Relaxed surfaces of Ca2RuSi2 (C2/m)

Miller indices refer to the conventional cell with roughly a = 10.9 Å, b = 4.3 Å, c = 10.3 Å, beta = 120.5°. A slab's termination, or an adsorbate's site, needn't be the most stable one. Unless it was free, the lattice is the bulk crystal's, which may come from another functional.

A (20-1) slab (12 Ca, 6 Ru and 12 Si atoms), relaxed in r2SCAN:
30
Lattice="4.2938 0 0 -2.1469 8.878 0 0 0 29.6674" pbc="T T F"
Ca 2.147 7.353 7.641
Ca 2.147 3.558 7.869
Si 2.147 0.707 8.193
Si 0 5.581 8.788
Ru 0 1.163 9.053
Ru 0 7.854 9.777
Si 0 3.42 9.976
Si 2.147 8.393 10.727
Ca 2.147 5.456 10.854
Ca 2.147 1.682 11.272
Ca 0 7.454 12.96
Ca 0 3.671 13.367
Si 0 0.736 13.523
Si 2.147 5.716 14.256
Ru 2.147 1.257 14.432
Ru 2.147 7.98 15.235
Si 2.147 3.521 15.411
Si 0 8.5 16.144
Ca 0 5.566 16.3
Ca 0 1.782 16.708
Ca 2.147 7.555 18.396
Ca 2.147 3.78 18.814
Si 2.147 0.844 18.941
Si 0 5.816 19.691
Ru 0 1.382 19.89
Ru 0 8.073 20.615
Si 0 3.656 20.879
Si 2.147 8.53 21.474
Ca 2.147 5.679 21.798
Ca 2.147 1.883 22.026
